Relaxed structures from a DFT study of these cases:
- atomic C on the Co/Si-terminated CoSi2(110) surface; 1.2 C atoms/nm²
- subsurface interstitial C under the Co/Si-terminated CoSi2(110) surface; 1.2 C atoms/nm²
- inward diffusion of C at the Co/Si-terminated CoSi2(110) surface; 1.2 C atoms/nm²
- outward diffusion of C at the Co/Si-terminated CoSi2(110) surface; 1.2 C atoms/nm²
- the transition state for diffusion of C into the Co/Si-terminated CoSi2(110) surface; 1.2 C atoms/nm²

They can include metastable forms, forms that only their symmetry keeps from distorting, and reference structures, such as a clean host or a free molecule. Many lattices were held, and may come from another functional. Learned potentials proposed many of the starting structures, and made any amorphous part.

A slab (1 C, 24 Co and 48 Si atoms), relaxed in rev-vdW-DF2 with the first 24 atoms held:
73
Lattice="9.2596 0 0 -3.0865 8.73 0 0 0 23" pbc="T T F"
Si 0.772 1.091 5.5
Co 3.086 1.091 5.5
Si 5.401 1.091 5.5
Co 0 3.274 5.5
Si 2.315 3.274 5.5
Si 6.945 3.274 5.5
Si -0.772 5.456 5.5
Si 3.858 5.456 5.5
Co 6.173 5.456 5.5
Si 0.772 7.639 5.5
Co 3.086 7.639 5.5
Si 5.402 7.639 5.5
Co 0 0 7.39
Si 2.315 0 7.39
Si 6.945 0 7.39
Si -0.772 2.183 7.39
Si 3.858 2.183 7.39
Co 6.173 2.183 7.39
Si 0.772 4.365 7.39
Co 3.087 4.365 7.39
Si 5.401 4.365 7.39
Si -2.315 6.548 7.39
Co 0 6.548 7.39
Si 2.315 6.548 7.39
Si 0.785 1.096 9.266
Co 3.102 1.092 9.277
Si 5.412 1.117 9.304
Co 0.013 3.278 9.29
Si 2.335 3.282 9.3
Si 6.948 3.28 9.281
Si -0.77 5.454 9.28
Si 3.856 5.451 9.285
Co 6.17 5.459 9.331
Si 0.763 7.623 9.289
Si 5.395 7.639 9.27
Co 3.079 7.65 9.272
Co 0.007 0.007 11.135
Si 6.93 0.044 11.135
Si 2.302 6.516 11.128
Si -0.762 8.706 11.134
Si -0.764 2.188 11.168
Si 3.87 2.174 11.169
Co 6.185 2.249 11.208
Si 0.787 4.322 11.201
Co 3.12 4.361 11.204
Co -0.011 6.503 11.188
Si 6.941 6.542 11.217
Si 5.437 4.428 11.286
Si 5.307 7.676 12.939
Co 3.078 1.047 13.018
Co 3.067 7.613 12.957
Si 0.772 1.026 13.069
Si 5.396 1.062 13.059
Co -0.028 3.213 13.121
Si 2.325 3.226 13.076
Si -0.736 5.44 13.088
Si 3.857 5.433 13.132
Si 0.798 7.601 13.071
Si 6.929 3.279 13.156
Co 6.254 5.626 13.314
C -1.826 6.755 14.527
Si 8.444 1.907 14.88
Co 6.149 2.053 14.939
Si 5.347 4.21 14.933
Co 3.058 4.282 14.938
Si 0.818 4.356 14.904
Co 0.018 6.503 14.938
Si 2.351 6.551 14.94
Co 6.16 8.415 14.866
Si -0.792 8.658 14.871
Si 3.82 2.098 14.976
Si 3.809 8.575 14.985
Si 6.197 6.256 15.837

A slab (1 C, 24 Co and 48 Si atoms), relaxed in rev-vdW-DF2 with the first 24 atoms held:
73
Lattice="9.2596 0 0 -3.0865 8.73 0 0 0 23" pbc="T T F"
Si 0.772 1.091 5.5
Co 3.086 1.091 5.5
Si 5.401 1.091 5.5
Co 0 3.274 5.5
Si 2.315 3.274 5.5
Si 6.945 3.274 5.5
Si -0.772 5.456 5.5
Si 3.858 5.456 5.5
Co 6.173 5.456 5.5
Si 0.772 7.639 5.5
Co 3.086 7.639 5.5
Si 5.402 7.639 5.5
Co 0 0 7.39
Si 2.315 0 7.39
Si 6.945 0 7.39
Si -0.772 2.183 7.39
Si 3.858 2.183 7.39
Co 6.173 2.183 7.39
Si 0.772 4.365 7.39
Co 3.087 4.365 7.39
Si 5.401 4.365 7.39
Si -2.315 6.548 7.39
Co 0 6.548 7.39
Si 2.315 6.548 7.39
Si 0.774 1.088 9.289
Co 3.09 1.096 9.322
Si 5.408 1.095 9.286
Co 0.004 3.279 9.266
Si 2.318 3.274 9.286
Si 6.946 3.27 9.285
Si -0.775 5.466 9.292
Si 3.86 5.453 9.284
Co 6.172 5.456 9.3
Si 0.767 7.649 9.281
Co 3.089 7.636 9.259
Si 5.417 7.646 9.295
Si 0.772 4.407 11.129
Si 2.283 6.52 11.106
Si 3.882 8.701 11.131
Co 0.03 0.003 11.21
Si -0.75 2.19 11.153
Si 3.868 2.179 11.219
Co 6.192 2.173 11.186
Co 3.103 4.352 11.177
Si 5.41 4.363 11.19
Si 6.91 6.525 11.218
Co -0.042 6.597 11.187
Si 2.343 0.069 11.278
Co 3.028 7.569 12.948
Si 5.476 1.002 13.004
Co 0.028 3.339 12.972
Si 0.767 1.138 13.106
Si 7.003 3.243 13.085
Si 2.284 3.344 13.1
Si 3.813 5.42 13.125
Si -0.799 5.48 13.087
Si 0.728 7.645 13.112
Si 5.335 7.626 13.057
Co 3.174 1.187 13.236
Co 6.126 5.397 13.157
C 4.604 1.739 14.587
Co 9.014 0.123 14.933
Co 6.413 1.916 14.891
Si 5.284 4.074 14.902
Si 2.213 6.547 14.931
Co -0.129 6.62 14.948
Si 6.843 6.707 14.899
Si 2.096 0.045 15.034
Si -0.62 2.412 14.993
Si 0.673 4.432 14.985
Co 2.979 4.388 15.004
Si 3.724 8.389 14.999
Si 3.101 2.181 15.523

A slab (1 C, 24 Co and 48 Si atoms), relaxed in rev-vdW-DF2 with the first 24 atoms held:
73
Lattice="9.2596 0 0 -3.0865 8.73 0 0 0 23" pbc="T T F"
Si 0.772 1.091 5.5
Co 3.086 1.091 5.5
Si 5.401 1.091 5.5
Co 0 3.274 5.5
Si 2.315 3.274 5.5
Si 6.945 3.274 5.5
Si -0.772 5.456 5.5
Si 3.858 5.456 5.5
Co 6.173 5.456 5.5
Si 0.772 7.639 5.5
Co 3.086 7.639 5.5
Si 5.402 7.639 5.5
Co 0 0 7.39
Si 2.315 0 7.39
Si 6.945 0 7.39
Si -0.772 2.183 7.39
Si 3.858 2.183 7.39
Co 6.173 2.183 7.39
Si 0.772 4.365 7.39
Co 3.087 4.365 7.39
Si 5.401 4.365 7.39
Si -2.315 6.548 7.39
Co 0 6.548 7.39
Si 2.315 6.548 7.39
Si 0.765 1.085 9.3
Co 3.083 1.082 9.271
Si 5.403 1.103 9.292
Co -0.003 3.266 9.297
Si 2.31 3.269 9.281
Si 6.941 3.28 9.292
Si -0.773 5.45 9.29
Si 3.853 5.459 9.283
Co 6.165 5.465 9.266
Si 0.769 7.631 9.292
Co 3.081 7.643 9.279
Si 5.399 7.646 9.29
Si -2.303 6.561 11.138
Si -0.777 8.711 11.149
Si 6.935 0.029 11.156
Co 9.247 0.006 11.202
Si -0.767 2.201 11.215
Si 3.861 2.181 11.152
Co 6.173 2.207 11.195
Si 0.753 4.34 11.219
Co 3.074 4.358 11.167
Si 5.406 4.384 11.169
Co 0.001 6.528 11.186
Si 2.312 6.549 11.174
Co 3.066 1.075 12.985
Si 3.853 5.443 13.039
Co 6.23 5.505 12.988
Co 3.093 7.67 13.015
Si 0.758 1.031 13.143
Si 5.389 1.14 13.119
Co 0.008 3.246 13.147
Si 2.363 3.253 13.095
Si 6.933 3.321 13.118
Si -0.713 5.486 13.149
Si 0.779 7.634 13.084
Si 5.381 7.623 13.101
C 6.169 6.498 14.728
Si 8.442 2.058 14.949
Si 0.936 4.387 14.884
Si 2.391 0.086 14.965
Si 6.851 0.06 14.967
Si 3.773 2.065 14.992
Co 6.108 2.322 14.992
Co 3.222 4.324 14.961
Si 5.479 4.708 15.011
Co 0.246 6.53 14.994
Si 2.526 6.561 14.964
Co 6.119 8.579 14.995
Si -1.745 6.855 15.931

A slab (1 C, 24 Co and 48 Si atoms), relaxed in rev-vdW-DF2 with the first 24 atoms held:
73
Lattice="9.2596 0 0 -3.0865 8.73 0 0 0 23" pbc="T T F"
Si 0.772 1.091 5.5
Co 3.086 1.091 5.5
Si 5.401 1.091 5.5
Co 0 3.274 5.5
Si 2.315 3.274 5.5
Si 6.945 3.274 5.5
Si -0.772 5.456 5.5
Si 3.858 5.456 5.5
Co 6.173 5.456 5.5
Si 0.772 7.639 5.5
Co 3.086 7.639 5.5
Si 5.402 7.639 5.5
Co 0 0 7.39
Si 2.315 0 7.39
Si 6.945 0 7.39
Si -0.772 2.183 7.39
Si 3.858 2.183 7.39
Co 6.173 2.183 7.39
Si 0.772 4.365 7.39
Co 3.087 4.365 7.39
Si 5.401 4.365 7.39
Si -2.315 6.548 7.39
Co 0 6.548 7.39
Si 2.315 6.548 7.39
Si 6.915 3.292 9.247
Si 0.781 1.086 9.254
Co 3.078 1.081 9.31
Si 5.398 1.084 9.292
Co 0.011 3.285 9.266
Si 2.344 3.273 9.304
Si 3.864 5.433 9.315
Si -0.748 5.473 9.302
Co 6.178 5.453 9.283
Si 0.766 7.618 9.32
Co 3.078 7.62 9.282
Si 5.405 7.631 9.285
Si 8.404 2.262 11.033
Si 3.88 2.135 11.223
Co 6.188 2.174 11.181
Si 0.819 4.349 11.171
Co 3.12 4.325 11.233
Si 5.45 4.363 11.199
Si -2.268 6.536 11.176
Co 0.054 6.511 11.243
Si 2.385 6.528 11.222
Si 3.846 8.696 11.153
Co 6.185 8.687 11.185
Si -0.673 8.717 11.251
C 0.191 1.402 12.27
Co 0.135 3.11 13.031
Co 3.295 1.012 13.147
Si 7.029 3.227 13.123
Si 3.993 5.401 13.145
Co 6.327 5.415 13.056
Co 3.264 7.609 13.084
Si 5.582 1.063 13.16
Si 2.523 3.236 13.205
Si -0.608 5.364 13.174
Si 0.902 7.552 13.175
Si 5.579 7.584 13.273
Si 1.163 1.045 13.739
Co 6.387 2.151 15.002
Si 0.883 4.194 15.011
Co 3.25 4.32 15.04
Si 5.573 4.341 15.009
Si -2.145 6.391 15.033
Co 0.211 6.421 15.044
Si 2.521 6.509 14.983
Si 4.052 8.682 15.006
Si 4.058 2.098 15.083
Si -0.581 2.196 15.226
Co -2.884 8.563 15.23
Si -0.357 8.639 15.246

A slab (1 C, 24 Co and 48 Si atoms), relaxed in rev-vdW-DF2 with the first 24 atoms held:
73
Lattice="9.2596 0 0 -3.0865 8.73 0 0 0 23" pbc="T T F"
Si 0.772 1.091 5.5
Co 3.086 1.091 5.5
Si 5.401 1.091 5.5
Co 0 3.274 5.5
Si 2.315 3.274 5.5
Si 6.945 3.274 5.5
Si -0.772 5.456 5.5
Si 3.858 5.456 5.5
Co 6.173 5.456 5.5
Si 0.772 7.639 5.5
Co 3.086 7.639 5.5
Si 5.402 7.639 5.5
Co 0 0 7.39
Si 2.315 0 7.39
Si 6.945 0 7.39
Si -0.772 2.183 7.39
Si 3.858 2.183 7.39
Co 6.173 2.183 7.39
Si 0.772 4.365 7.39
Co 3.087 4.365 7.39
Si 5.401 4.365 7.39
Si -2.315 6.548 7.39
Co 0 6.548 7.39
Si 2.315 6.548 7.39
Si 6.942 3.27 9.244
Si 0.765 1.077 9.299
Co 3.077 1.096 9.276
Si 5.398 1.086 9.301
Co -0.003 3.272 9.287
Si 2.313 3.281 9.294
Si 3.847 5.446 9.299
Si -0.761 5.471 9.292
Co 6.172 5.453 9.287
Si 0.775 7.644 9.294
Co 3.094 7.631 9.277
Si 5.409 7.64 9.294
Si 8.467 2.201 11.148
Si 5.426 4.351 11.149
Si 2.314 0.01 11.179
Si 3.855 2.163 11.179
Co 6.154 2.155 11.199
Si 0.763 4.371 11.187
Co 3.086 4.351 11.217
Si -2.307 6.542 11.187
Si 2.325 6.55 11.179
Co 0.012 6.565 11.193
Si 3.841 8.721 11.179
Co 6.16 8.725 11.217
C 7.072 3.455 12.27
Co 3.039 1.133 13.045
Co -0.225 3.341 13.044
Co 6.311 5.267 13.044
Co 3.142 7.608 13.045
Si 0.701 1.116 13.126
Si 2.223 3.306 13.128
Si 3.904 5.398 13.126
Si 5.463 7.563 13.128
Si 0.797 7.674 13.119
Si 5.386 1.069 13.238
Si -0.674 5.595 13.154
Si 6.915 3.233 14.072
Si 2.329 0.015 14.969
Si 3.736 2.129 15.025
Si 0.745 4.332 15.022
Co 3.07 4.362 14.985
Si 6.922 6.512 15.022
Co 0.028 6.587 15.016
Si 2.324 6.565 14.969
Si 3.849 8.596 15.025
Co 6.177 8.714 14.985
Si -0.488 2.205 15.213
Si 5.328 4.641 15.213
Co 5.957 1.876 15.35

A slab (1 C, 24 Co and 48 Si atoms), relaxed in rev-vdW-DF2 with the first 24 atoms held:
73
Lattice="9.2596 0 0 -3.0865 8.73 0 0 0 23" pbc="T T F"
Si 0.772 1.091 5.5
Co 3.086 1.091 5.5
Si 5.401 1.091 5.5
Co 0 3.274 5.5
Si 2.315 3.274 5.5
Si 6.945 3.274 5.5
Si -0.772 5.456 5.5
Si 3.858 5.456 5.5
Co 6.173 5.456 5.5
Si 0.772 7.639 5.5
Co 3.086 7.639 5.5
Si 5.402 7.639 5.5
Co 0 0 7.39
Si 2.315 0 7.39
Si 6.945 0 7.39
Si -0.772 2.183 7.39
Si 3.858 2.183 7.39
Co 6.173 2.183 7.39
Si 0.772 4.365 7.39
Co 3.087 4.365 7.39
Si 5.401 4.365 7.39
Si -2.315 6.548 7.39
Co 0 6.548 7.39
Si 2.315 6.548 7.39
Si 0.803 1.091 9.289
Co 3.127 1.064 9.287
Si 5.433 1.153 9.309
Si 2.326 3.245 9.289
Co 0 3.274 9.265
Si 6.934 3.304 9.289
Si 3.827 5.395 9.308
Si -0.803 5.457 9.289
Co 6.134 5.485 9.287
Si 0.724 7.589 9.308
Co 3.086 7.638 9.256
Si 5.449 7.69 9.309
C 3.089 7.643 11.086
Co 0.084 0.069 11.226
Si 3.892 2.134 11.194
Si -0.697 2.288 11.202
Co 6.21 2.285 11.226
Si 0.7 4.264 11.203
Co 3.051 4.266 11.225
Si 5.369 4.417 11.194
Co -0.082 6.481 11.225
Si 6.887 6.563 11.194
Si -0.712 8.717 11.194
Si 7.178 0.33 11.37
Si 2.086 6.224 11.359
Co 3.087 7.64 12.977
Co 3.132 1.061 13.065
Co 6.129 5.49 13.065
Si 0.816 1.08 13.184
Si 5.422 1.159 13.177
Si 2.343 3.239 13.183
Co 0.001 3.275 13.153
Si 6.919 3.312 13.184
Si 3.839 5.392 13.176
Si -0.814 5.471 13.183
Si 0.718 7.599 13.176
Si 5.459 7.681 13.177
Si 2.344 0.052 15.028
Si 3.82 2.142 15.028
Si 8.449 2.128 14.953
Co 6.164 2.189 15.042
Si 0.812 4.423 14.952
Co 3.097 4.361 15.042
Si 5.441 4.41 15.028
Si 6.918 6.499 15.028
Co -0.007 6.557 15.042
Si 2.367 6.622 15.001
Co -3.077 8.724 15.043
Si 3.808 8.659 15.002

A slab (1 C, 24 Co and 48 Si atoms), relaxed in rev-vdW-DF2 with the first 24 atoms held:
73
Lattice="9.2596 0 0 -3.0865 8.73 0 0 0 23" pbc="T T F"
Si 0.772 1.091 5.5
Co 3.086 1.091 5.5
Si 5.401 1.091 5.5
Co 0 3.274 5.5
Si 2.315 3.274 5.5
Si 6.945 3.274 5.5
Si -0.772 5.456 5.5
Si 3.858 5.456 5.5
Co 6.173 5.456 5.5
Si 0.772 7.639 5.5
Co 3.086 7.639 5.5
Si 5.402 7.639 5.5
Co 0 0 7.39
Si 2.315 0 7.39
Si 6.945 0 7.39
Si -0.772 2.183 7.39
Si 3.858 2.183 7.39
Co 6.173 2.183 7.39
Si 0.772 4.365 7.39
Co 3.087 4.365 7.39
Si 5.401 4.365 7.39
Si -2.315 6.548 7.39
Co 0 6.548 7.39
Si 2.315 6.548 7.39
Co 3.044 1.032 9.274
Si 0.733 1.071 9.303
Si 5.392 1.079 9.267
Co 0 3.274 9.305
Si 2.307 3.261 9.267
Si 6.953 3.287 9.267
Si -0.733 5.477 9.303
Si 3.868 5.468 9.267
Co 6.215 5.516 9.273
Si 0.765 7.595 9.304
Co 3.087 7.639 9.305
Si 5.408 7.682 9.304
Si 6.908 0.029 11.206
Co 9.22 0.028 11.234
Si 3.616 1.841 11.222
Co 6.122 2.219 11.237
Si 8.448 2.208 11.206
Si 0.812 4.34 11.206
Co 3.138 4.328 11.236
Si 5.642 4.708 11.221
Co 0.04 6.519 11.234
Si 2.352 6.518 11.206
Si -2.247 6.643 11.215
Si -0.839 8.634 11.215
C 4.63 3.273 11.269
Co 3.018 0.994 13.138
Co 0 3.274 13.061
Co 6.242 5.554 13.137
Co 3.086 7.639 13.06
Si 0.713 1.073 13.2
Si 5.384 1.064 13.209
Si 2.295 3.248 13.209
Si 6.965 3.3 13.209
Si -0.713 5.475 13.2
Si 3.876 5.484 13.209
Si 0.774 7.577 13.2
Si 5.399 7.701 13.2
Si -0.755 2.237 15.036
Si 3.837 2.153 14.985
Co 6.158 2.194 15.022
Si 0.756 4.311 15.035
Co 3.102 4.355 15.022
Si 5.424 4.397 14.988
Si 2.362 6.583 15.038
Si 3.811 8.695 15.038
Co 9.221 0.027 15.088
Co 0.038 6.521 15.088
Si -2.293 6.578 15.062
Si -0.796 8.697 15.059

A slab (1 C, 24 Co and 48 Si atoms), relaxed in rev-vdW-DF2 with the first 24 atoms held:
73
Lattice="9.2596 0 0 -3.0865 8.73 0 0 0 23" pbc="T T F"
Si 0.772 1.091 5.5
Co 3.086 1.091 5.5
Si 5.401 1.091 5.5
Co 0 3.274 5.5
Si 2.315 3.274 5.5
Si 6.945 3.274 5.5
Si -0.772 5.456 5.5
Si 3.858 5.456 5.5
Co 6.173 5.456 5.5
Si 0.772 7.639 5.5
Co 3.086 7.639 5.5
Si 5.402 7.639 5.5
Co 0 0 7.39
Si 2.315 0 7.39
Si 6.945 0 7.39
Si -0.772 2.183 7.39
Si 3.858 2.183 7.39
Co 6.173 2.183 7.39
Si 0.772 4.365 7.39
Co 3.087 4.365 7.39
Si 5.401 4.365 7.39
Si -2.315 6.548 7.39
Co 0 6.548 7.39
Si 2.315 6.548 7.39
Si 0.752 1.093 9.29
Co 3.083 1.074 9.298
Si 5.404 1.12 9.293
Co -0.028 3.31 9.271
Si 2.349 3.271 9.289
Si 6.918 3.262 9.293
Si 3.872 5.425 9.289
Si -0.77 5.496 9.309
Co 6.188 5.465 9.298
Si 0.734 7.623 9.309
Co 3.043 7.652 9.271
Si 5.393 7.657 9.291
C -0.207 6.694 10.912
Si 0.806 4.103 11.103
Si 2.572 6.602 11.102
Si 6.944 0.016 11.215
Si 3.843 2.197 11.186
Co 6.162 2.191 11.206
Si 8.472 2.177 11.216
Si 5.382 4.375 11.186
Si -2.264 6.559 11.166
Co -3.08 8.725 11.2
Si -0.766 8.678 11.167
Co 3.049 4.391 11.283
Co 0.986 5.849 12.411
Co 3.03 1.06 12.996
Co 6.183 5.52 12.995
Si 0.728 1.116 13.139
Si 5.378 1.121 13.117
Si 6.909 3.286 13.117
Co 0.033 3.366 13.078
Co 3.01 7.577 13.075
Si 5.364 7.672 13.139
Si 2.363 3.259 13.213
Si 3.888 5.417 13.213
Si -0.947 5.411 13.415
Si 0.758 7.819 13.415
Si 6.878 0.014 14.962
Co 9.188 0.051 14.974
Si 3.763 2.041 15.018
Co 6.104 2.232 14.976
Si 8.449 2.237 14.959
Si 5.504 4.503 15.018
Si 2.265 0.066 15.118
Si 0.826 4.321 15.068
Co 3.181 4.3 15.084
Co 0.02 6.535 15.051
Si 2.38 6.519 15.074
Si 6.868 6.573 15.119

A slab (1 C, 24 Co and 48 Si atoms), relaxed in rev-vdW-DF2 with the first 24 atoms held:
73
Lattice="9.2596 0 0 -3.0865 8.73 0 0 0 23" pbc="T T F"
Si 0.772 1.091 5.5
Co 3.086 1.091 5.5
Si 5.401 1.091 5.5
Co 0 3.274 5.5
Si 2.315 3.274 5.5
Si 6.945 3.274 5.5
Si -0.772 5.456 5.5
Si 3.858 5.456 5.5
Co 6.173 5.456 5.5
Si 0.772 7.639 5.5
Co 3.086 7.639 5.5
Si 5.402 7.639 5.5
Co 0 0 7.39
Si 2.315 0 7.39
Si 6.945 0 7.39
Si -0.772 2.183 7.39
Si 3.858 2.183 7.39
Co 6.173 2.183 7.39
Si 0.772 4.365 7.39
Co 3.087 4.365 7.39
Si 5.401 4.365 7.39
Si -2.315 6.548 7.39
Co 0 6.548 7.39
Si 2.315 6.548 7.39
Si 0.765 1.077 9.288
Co 3.081 1.102 9.271
Si 5.396 1.092 9.271
Co 0.014 3.275 9.278
Si 2.326 3.3 9.305
Si 6.959 3.28 9.265
Si -0.752 5.465 9.299
Si 3.861 5.463 9.281
Co 6.186 5.461 9.29
Si 0.77 7.634 9.285
Co 3.083 7.643 9.33
Si 5.403 7.637 9.281
Si -0.76 2.161 11.138
Si 3.844 2.226 11.137
Co 6.182 2.193 11.137
Si -0.781 8.7 11.13
Si 0.783 4.356 11.171
Co 3.098 4.432 11.209
Si 5.407 4.372 11.168
Si -2.299 6.506 11.202
Co 0.034 6.542 11.203
Si 3.857 8.728 11.214
Co 6.166 8.688 11.187
Si 2.351 6.611 11.286
Si 5.309 1.129 12.938
Co 3.068 1.066 12.96
Co -0.004 3.23 13.027
Si 0.799 1.053 13.072
Si 2.314 3.246 13.061
Si 6.947 3.207 13.071
Si -0.76 5.41 13.076
Co 6.146 5.394 13.124
Si 0.768 7.617 13.13
Si 5.436 7.624 13.083
Si 3.844 5.458 13.156
Co 3.167 7.806 13.308
C 7.428 0.213 14.507
Si 2.347 0.005 14.94
Co 6.158 1.864 14.866
Si 8.467 2.105 14.867
Si 5.36 4.084 14.879
Co 3.065 4.235 14.942
Si 2.263 6.391 14.932
Si -2.269 6.544 14.902
Co -0.028 6.471 14.936
Co 6.181 8.681 14.94
Si 3.81 2.028 14.987
Si 0.741 4.296 14.974
Si 3.13 8.427 15.834

A slab (1 C, 24 Co and 48 Si atoms), relaxed in rev-vdW-DF2 with the first 24 atoms held:
73
Lattice="9.2596 0 0 -3.0865 8.73 0 0 0 23" pbc="T T F"
Si 0.772 1.091 5.5
Co 3.086 1.091 5.5
Si 5.401 1.091 5.5
Co 0 3.274 5.5
Si 2.315 3.274 5.5
Si 6.945 3.274 5.5
Si -0.772 5.456 5.5
Si 3.858 5.456 5.5
Co 6.173 5.456 5.5
Si 0.772 7.639 5.5
Co 3.086 7.639 5.5
Si 5.402 7.639 5.5
Co 0 0 7.39
Si 2.315 0 7.39
Si 6.945 0 7.39
Si -0.772 2.183 7.39
Si 3.858 2.183 7.39
Co 6.173 2.183 7.39
Si 0.772 4.365 7.39
Co 3.087 4.365 7.39
Si 5.401 4.365 7.39
Si -2.315 6.548 7.39
Co 0 6.548 7.39
Si 2.315 6.548 7.39
Si 0.769 1.084 9.295
Co 3.088 1.091 9.281
Si 5.407 1.1 9.296
Co -0.002 3.269 9.275
Si 2.317 3.277 9.29
Si 6.937 3.266 9.296
Si -0.768 5.458 9.291
Si 3.856 5.454 9.29
Co 6.173 5.455 9.28
Si 0.771 7.634 9.292
Co 3.09 7.643 9.275
Si 5.408 7.645 9.296
Si 2.323 0.002 11.183
Si 6.947 0.003 11.163
Si 3.852 2.18 11.183
Co 6.173 2.183 11.203
Si 8.488 2.181 11.164
Si 0.779 4.372 11.155
Co 3.09 4.363 11.188
Si 5.402 4.372 11.183
Co -0.002 6.548 11.191
Si 2.309 6.539 11.155
Si 6.945 6.54 11.181
Co -3.083 8.729 11.203
Co 0.002 3.278 13.004
Co 3.085 7.635 13.003
Si 0.76 1.087 13.111
Co 3.087 1.092 13.055
Si 5.409 1.096 13.108
Si 2.316 3.292 13.118
Si 6.944 3.264 13.109
Si -0.758 5.464 13.119
Si 3.842 5.451 13.117
Co 6.174 5.457 13.055
Si 0.77 7.622 13.119
Si 5.403 7.651 13.109
Si 2.285 0.015 14.945
Si 3.886 2.173 14.943
Si 5.419 4.34 14.936
Si 6.925 6.576 14.94
Co 9.176 0.06 15.031
Co 6.253 2.126 15.028
Si -0.569 2.457 15.011
Si 0.781 4.386 15.028
Co 3.107 4.352 14.964
Si 2.3 6.534 15.032
Co -0.024 6.568 14.967
Si 3.665 8.449 15.008
C 7.711 1.094 15.714

A slab (1 C, 24 Co and 48 Si atoms), relaxed in rev-vdW-DF2 with the first 24 atoms held:
73
Lattice="9.2596 0 0 -3.0865 8.73 0 0 0 23" pbc="T T F"
Si 0.772 1.091 5.5
Co 3.086 1.091 5.5
Si 5.401 1.091 5.5
Co 0 3.274 5.5
Si 2.315 3.274 5.5
Si 6.945 3.274 5.5
Si -0.772 5.456 5.5
Si 3.858 5.456 5.5
Co 6.173 5.456 5.5
Si 0.772 7.639 5.5
Co 3.086 7.639 5.5
Si 5.402 7.639 5.5
Co 0 0 7.39
Si 2.315 0 7.39
Si 6.945 0 7.39
Si -0.772 2.183 7.39
Si 3.858 2.183 7.39
Co 6.173 2.183 7.39
Si 0.772 4.365 7.39
Co 3.087 4.365 7.39
Si 5.401 4.365 7.39
Si -2.315 6.548 7.39
Co 0 6.548 7.39
Si 2.315 6.548 7.39
Si 0.757 1.081 9.29
Si 5.403 1.09 9.271
Co -0.002 3.263 9.277
Si 2.313 3.274 9.272
Si 6.937 3.267 9.289
Si -0.783 5.449 9.273
Si 3.854 5.446 9.29
Co 6.171 5.453 9.262
Si 0.767 7.621 9.29
Co 3.077 7.632 9.277
Si 5.397 7.626 9.273
Co 3.091 1.097 9.392
Si 8.471 2.172 11.146
Si 5.396 4.359 11.135
Si 2.31 6.527 11.147
Co 6.157 2.162 11.181
Si 0.75 4.346 11.154
Co 3.072 4.343 11.184
Co -0.006 6.515 11.181
Si 6.934 6.531 11.159
Si -0.809 8.678 11.165
Si 3.846 8.703 11.154
Co 6.144 8.713 11.18
Si 3.874 2.205 11.277
C 2.695 0.542 12.972
Co 0.015 3.215 13.025
Co 6.148 5.42 12.994
Co 3.025 7.636 13.026
Si 0.713 1.009 13.107
Si 5.6 1.074 13.11
Si 6.959 3.249 13.115
Si 2.229 3.461 13.113
Si -0.796 5.445 13.117
Si 3.83 5.464 13.115
Si 0.712 7.557 13.106
Si 5.398 7.612 13.116
Co 3.683 1.94 13.84
Si 2.417 0.143 14.87
Si 5.432 4.412 14.943
Co 6.179 2.135 14.983
Si -0.755 2.17 14.99
Si 0.688 4.368 14.988
Co 3.034 4.362 14.987
Si 6.846 6.41 14.996
Co -0.077 6.6 14.994
Si 2.299 6.566 14.988
Co -3.015 8.674 14.994
Si 3.888 8.658 14.989
Si 4.15 2.603 15.957

A slab (1 C, 24 Co and 48 Si atoms), relaxed in rev-vdW-DF2 with the first 24 atoms held:
73
Lattice="9.2596 0 0 -3.0865 8.73 0 0 0 23" pbc="T T F"
Si 0.772 1.091 5.5
Co 3.086 1.091 5.5
Si 5.401 1.091 5.5
Co 0 3.274 5.5
Si 2.315 3.274 5.5
Si 6.945 3.274 5.5
Si -0.772 5.456 5.5
Si 3.858 5.456 5.5
Co 6.173 5.456 5.5
Si 0.772 7.639 5.5
Co 3.086 7.639 5.5
Si 5.402 7.639 5.5
Co 0 0 7.39
Si 2.315 0 7.39
Si 6.945 0 7.39
Si -0.772 2.183 7.39
Si 3.858 2.183 7.39
Co 6.173 2.183 7.39
Si 0.772 4.365 7.39
Co 3.087 4.365 7.39
Si 5.401 4.365 7.39
Si -2.315 6.548 7.39
Co 0 6.548 7.39
Si 2.315 6.548 7.39
Si 0.77 1.099 9.275
Co 3.085 1.095 9.3
Si 5.401 1.089 9.284
Co 0.003 3.286 9.271
Si 2.323 3.285 9.297
Si 6.94 3.281 9.278
Si -0.759 5.479 9.316
Si 3.857 5.454 9.292
Co 6.175 5.46 9.275
Si 0.765 7.627 9.309
Co 3.084 7.637 9.268
Si 5.403 7.642 9.289
Si 6.961 0.01 11.144
Si 8.457 2.181 11.121
Co 0.03 0.004 11.173
Si 2.348 0.012 11.202
Si 3.842 2.171 11.222
Co 6.154 2.189 11.169
Si 0.762 4.368 11.17
Co 3.086 4.374 11.197
Si 5.406 4.369 11.181
Si -2.301 6.542 11.167
Co 0.011 6.567 11.249
Si 2.33 6.57 11.188
Si 0.742 1.091 13.039
Co -0.009 3.212 12.988
Co 6.199 5.465 13.024
Co 3.133 7.684 13.013
Si 5.413 1.092 13.093
Si 2.3 3.32 13.086
Si 6.935 3.264 13.096
Si -0.73 5.416 13.144
Si 3.874 5.47 13.113
Si 5.43 7.63 13.091
Co 3.088 1.079 13.173
Si 0.812 7.562 13.204
C 1.937 0.389 14.433
Si 8.468 2.098 14.94
Co 6.148 2.176 14.936
Si 3.881 2.372 14.935
Co -2.913 8.647 14.921
Si 5.39 4.42 14.991
Co 2.949 4.458 14.984
Co 0.322 6.197 15.041
Si 6.981 6.313 15.027
Si 2.545 6.725 15.031
Si 3.952 8.707 15.022
Si 0.695 3.968 15.076
Si -0.696 8.014 15.853
